Relaxed structures: P-3m1 MgCl2(0001) on R-3m B6As(10-11)

7 cells of MgCl2(0001) on 3 of B6As(10-11), with [1-100] along [1-210]; the film is strained by +2.8% and −2.1% in the plane and −0.1% along its normal. The learned potential PET-MAD placed the film on the substrate, for up to three pairs of terminations. DFT then relaxed up to 6 Å on each side of the interface, with the rest of the substrate held and the rest of the film rigid, and the same atoms of each slab alone.

The interface (24 As, 144 B, 56 Cl and 28 Mg atoms), relaxed in r2SCAN+rVV10:
252
Lattice="-3.5378 5.0061 0 -8.8567 -10.0122 0 0 0 56" pbc="T T F"
As -8.133 -5.752 6.924
As -6.36 -0.746 6.924
As -1.049 -0.746 6.924
B -9.024 -2.625 7.788
B -3.713 -2.625 7.788
B -1.94 2.381 7.788
B -10.384 -3.589 7.871
B -5.073 -3.589 7.871
B -3.3 1.417 7.871
B -7.039 -6.93 8.202
B -8.878 -4.322 8.203
B -5.266 -1.924 8.202
B -7.105 0.684 8.203
B -1.794 0.684 8.203
B -3.493 3.082 8.202
B -9.678 -8.068 9.072
B -10.84 -6.428 9.071
B -7.905 -3.062 9.072
B -9.067 -1.422 9.071
B -3.756 -1.422 9.071
B -6.132 1.944 9.072
B -7.962 -8.212 9.155
B -10.398 -4.764 9.157
B -5.087 -4.764 9.157
B -6.189 -3.206 9.155
B -3.314 0.242 9.157
B -4.416 1.801 9.155
B -6.98 -6.97 9.97
B -8.899 -4.249 9.97
B -5.207 -1.964 9.97
B -7.126 0.757 9.97
B -1.815 0.757 9.97
B -3.434 3.042 9.97
B -8.959 -2.576 10.431
B -3.649 -2.576 10.431
B -1.876 2.43 10.431
B -10.405 -3.599 10.655
B -5.094 -3.599 10.655
B -3.321 1.407 10.655
As -7.96 -5.624 11.057
As -6.187 -0.618 11.057
As -0.876 -0.618 11.057
As -9.739 -6.883 12.015
As -7.966 -1.876 12.015
As -2.655 -1.876 12.015
B -10.819 -3.893 12.375
B -5.508 -3.893 12.375
B -3.735 1.113 12.375
B -12.284 -4.928 12.629
B -6.973 -4.928 12.629
B -5.2 0.078 12.629
B -8.783 -8.267 13.087
B -10.724 -5.519 13.087
B -5.414 -5.519 13.087
B -7.01 -3.261 13.087
B -3.641 -0.513 13.087
B -5.237 1.746 13.087
B -7.281 -7.736 13.877
B -9.723 -4.281 13.877
B -4.412 -4.281 13.877
B -5.508 -2.73 13.877
B -2.639 0.725 13.877
B -3.735 2.276 13.877
B -6.878 -6.024 14.025
B -7.974 -4.473 14.025
B -5.105 -1.017 14.025
B -6.201 0.533 14.025
B -0.89 0.533 14.025
B -3.332 3.989 14.025
B -8.746 -8.241 14.815
B -10.688 -5.493 14.815
B -5.377 -5.493 14.815
B -6.973 -3.234 14.815
B -3.604 -0.487 14.815
B -5.2 1.772 14.815
B -10.724 -3.826 15.273
B -5.414 -3.826 15.273
B -3.641 1.18 15.273
B -12.189 -4.861 15.527
B -6.878 -4.861 15.527
B -5.105 0.145 15.527
As -9.731 -6.877 15.887
As -7.958 -1.871 15.887
As -2.648 -1.871 15.887
As -9.739 -3.129 16.862
As -4.428 -3.129 16.862
As -2.655 1.877 16.862
B -7.281 -5.146 17.222
B -5.508 -0.14 17.222
B -0.198 -0.14 17.222
B -8.746 -6.181 17.475
B -6.973 -1.175 17.475
B -1.662 -1.175 17.475
B -7.187 -6.772 17.933
B -8.783 -4.514 17.933
B -5.414 -1.766 17.933
B -7.01 0.493 17.933
B -1.699 0.493 17.933
B -3.641 3.24 17.933
B -9.054 -8.989 18.724
B -11.496 -5.534 18.724
B -6.185 -5.534 18.724
B -7.281 -3.983 18.724
B -4.412 -0.528 18.724
B -5.508 1.023 18.724
B -8.651 -7.276 18.872
B -9.747 -5.726 18.872
B -6.878 -2.27 18.872
B -7.974 -0.719 18.872
B -2.663 -0.719 18.872
B -5.105 2.736 18.872
B -7.15 -6.746 19.662
B -8.746 -4.487 19.662
B -5.377 -1.74 19.662
B -6.973 0.519 19.662
B -1.662 0.519 19.662
B -3.604 3.266 19.662
B -7.187 -5.079 20.12
B -5.414 -0.073 20.12
B -0.103 -0.073 20.12
B -8.651 -6.114 20.373
B -6.878 -1.108 20.373
B -1.567 -1.108 20.373
As -9.701 -3.103 20.748
As -2.647 1.882 20.678
As -4.443 -3.14 20.762
As -11.481 -4.361 21.678
As -6.22 -4.396 21.739
As -4.429 0.623 21.682
B -2.038 -1.441 21.996
B -9.037 -6.387 22.101
B -10.45 -7.385 22.158
B -7.289 -1.398 22.154
B -8.759 -2.437 22.405
B -3.461 -2.445 22.359
B -8.953 -8.042 22.748
B -10.569 -5.755 22.748
B -3.488 -0.749 22.755
B -5.409 1.968 22.755
B -5.267 -5.748 22.867
B -7.176 -3.046 22.866
B -1.939 -0.234 23.319
B -4.406 3.256 23.32
B -1.611 1.424 23.394
B -2.733 3.011 23.394
B -8.064 -6.872 23.73
B -9.169 -5.308 23.73
B -6.157 -1.784 23.705
B -7.274 -0.203 23.704
B -6.292 -6.972 23.8
B -8.672 -3.604 23.8
B -3.228 -3.503 23.808
B -4.38 -1.873 23.808
B -9.154 -8.264 24.532
B -10.846 -5.87 24.533
B -3.251 -0.502 24.521
B -5.096 2.108 24.52
B -5.274 -5.683 24.633
B -7.116 -3.075 24.632
B -1.569 -1.109 24.815
B -9.388 -6.635 24.892
B -3.029 -2.141 24.922
B -1.997 2.341 24.854
B -8.636 -2.35 25.012
B -7.307 -1.411 24.954
As -12.306 -4.943 25.716
As -3.658 1.169 25.723
As -6.156 -4.351 25.935
Cl -8.089 -8.114 28.865
Cl -8.366 -4.562 28.877
Cl -5.318 -2.404 28.888
Cl -8.595 -1.004 28.894
Cl -2.283 -0.29 28.855
Cl -5.605 1.149 28.874
Cl -2.525 3.293 28.852
Mg -10.464 -4.814 30.227
Mg -4.383 -0.514 30.238
Mg -1.347 1.622 30.212
Mg -4.637 3.051 30.216
Mg -7.177 -6.244 30.251
Mg -4.133 -4.092 30.26
Mg -7.423 -2.666 30.265
Cl -9.283 -6.491 31.601
Cl -6.238 -4.346 31.612
Cl -9.53 -2.919 31.616
Cl -3.195 -2.188 31.61
Cl -6.484 -0.765 31.623
Cl -0.167 -0.051 31.583
Cl -3.45 1.382 31.587
Cl -7.229 -6.163 34.702
Cl -10.516 -4.732 34.702
Cl -4.193 -4.017 34.702
Cl -7.48 -2.587 34.702
Cl -4.444 -0.442 34.702
Cl -1.408 1.704 34.702
Cl -4.695 3.134 34.702
Mg -9.33 -6.409 36.066
Mg -6.294 -4.264 36.066
Mg -9.581 -2.833 36.066
Mg -3.258 -2.118 36.066
Mg -6.545 -0.688 36.066
Mg -0.222 0.027 36.066
Mg -3.509 1.458 36.066
Cl -8.145 -8.087 37.43
Cl -8.396 -4.511 37.43
Cl -5.36 -2.366 37.43
Cl -8.647 -0.935 37.43
Cl -2.324 -0.22 37.43
Cl -5.611 1.21 37.43
Cl -2.575 3.355 37.43
Cl -7.229 -6.163 40.541
Cl -10.516 -4.732 40.541
Cl -4.193 -4.017 40.541
Cl -7.48 -2.587 40.541
Cl -4.444 -0.442 40.541
Cl -1.408 1.704 40.541
Cl -4.695 3.134 40.541
Mg -9.33 -6.409 41.905
Mg -6.294 -4.264 41.905
Mg -9.581 -2.833 41.905
Mg -3.258 -2.118 41.905
Mg -6.545 -0.688 41.905
Mg -0.222 0.027 41.905
Mg -3.509 1.458 41.905
Cl -8.145 -8.087 43.269
Cl -8.396 -4.511 43.269
Cl -5.36 -2.366 43.269
Cl -8.647 -0.935 43.269
Cl -2.324 -0.22 43.269
Cl -5.611 1.21 43.269
Cl -2.575 3.355 43.269
Cl -7.194 -6.217 46.356
Cl -10.48 -4.786 46.356
Cl -4.158 -4.071 46.356
Cl -7.445 -2.641 46.356
Cl -4.409 -0.495 46.356
Cl -1.373 1.65 46.356
Cl -4.66 3.08 46.356
Mg -9.297 -6.462 47.717
Mg -6.261 -4.316 47.717
Mg -9.548 -2.886 47.717
Mg -3.225 -2.171 47.717
Mg -6.512 -0.74 47.717
Mg -0.189 -0.025 47.717
Mg -3.476 1.405 47.717
Cl -8.11 -8.137 49.09
Cl -8.361 -4.561 49.09
Cl -5.325 -2.416 49.09
Cl -8.612 -0.986 49.09
Cl -2.289 -0.27 49.09
Cl -5.576 1.16 49.09
Cl -2.54 3.305 49.09

The strained slab of P-3m1 MgCl2(0001) alone (56 Cl and 28 Mg atoms), relaxed in r2SCAN+rVV10:
84
Lattice="-3.5378 5.0061 0 -8.8567 -10.0122 0 0 0 33.6" pbc="T T F"
Cl -8.121 -8.126 6.677
Cl -8.371 -4.553 6.678
Cl -5.338 -2.404 6.678
Cl -8.625 -0.975 6.673
Cl -2.301 -0.262 6.675
Cl -5.587 1.171 6.675
Cl -2.552 3.311 6.68
Mg -7.189 -6.226 8.05
Mg -10.477 -4.798 8.046
Mg -4.153 -4.079 8.045
Mg -7.441 -2.65 8.048
Mg -4.404 -0.503 8.047
Mg -1.369 1.639 8.048
Mg -4.656 3.072 8.049
Cl -9.292 -6.475 9.408
Cl -6.253 -4.326 9.406
Cl -9.541 -2.9 9.406
Cl -3.218 -2.182 9.408
Cl -6.505 -0.75 9.406
Cl -0.182 -0.035 9.412
Cl -3.468 1.394 9.409
Cl -7.233 -6.159 12.539
Cl -10.52 -4.728 12.539
Cl -4.197 -4.013 12.539
Cl -7.484 -2.583 12.539
Cl -4.448 -0.438 12.539
Cl -1.412 1.708 12.539
Cl -4.699 3.138 12.539
Mg -9.334 -6.405 13.903
Mg -6.298 -4.26 13.903
Mg -9.585 -2.829 13.903
Mg -3.262 -2.114 13.903
Mg -6.549 -0.684 13.903
Mg -0.226 0.031 13.903
Mg -3.513 1.462 13.903
Cl -8.149 -8.083 15.266
Cl -8.4 -4.507 15.266
Cl -5.364 -2.362 15.266
Cl -8.651 -0.931 15.266
Cl -2.328 -0.216 15.266
Cl -5.615 1.214 15.266
Cl -2.579 3.36 15.266
Cl -7.233 -6.159 18.378
Cl -10.52 -4.728 18.378
Cl -4.197 -4.013 18.378
Cl -7.484 -2.583 18.378
Cl -4.448 -0.438 18.378
Cl -1.412 1.708 18.378
Cl -4.699 3.138 18.378
Mg -9.334 -6.405 19.742
Mg -6.298 -4.26 19.742
Mg -9.585 -2.829 19.742
Mg -3.262 -2.114 19.742
Mg -6.549 -0.684 19.742
Mg -0.226 0.031 19.742
Mg -3.513 1.462 19.742
Cl -8.149 -8.083 21.106
Cl -8.4 -4.507 21.106
Cl -5.364 -2.362 21.106
Cl -8.651 -0.931 21.106
Cl -2.328 -0.216 21.106
Cl -5.615 1.214 21.106
Cl -2.579 3.36 21.106
Cl -7.197 -6.213 24.193
Cl -10.484 -4.782 24.193
Cl -4.162 -4.067 24.193
Cl -7.448 -2.637 24.193
Cl -4.413 -0.491 24.193
Cl -1.377 1.654 24.193
Cl -4.663 3.084 24.193
Mg -9.301 -6.458 25.553
Mg -6.265 -4.312 25.553
Mg -9.552 -2.882 25.553
Mg -3.229 -2.167 25.553
Mg -6.516 -0.736 25.553
Mg -0.193 -0.021 25.553
Mg -3.48 1.409 25.553
Cl -8.114 -8.133 26.927
Cl -8.365 -4.557 26.927
Cl -5.329 -2.412 26.927
Cl -8.616 -0.981 26.927
Cl -2.293 -0.266 26.927
Cl -5.58 1.164 26.927
Cl -2.544 3.31 26.927
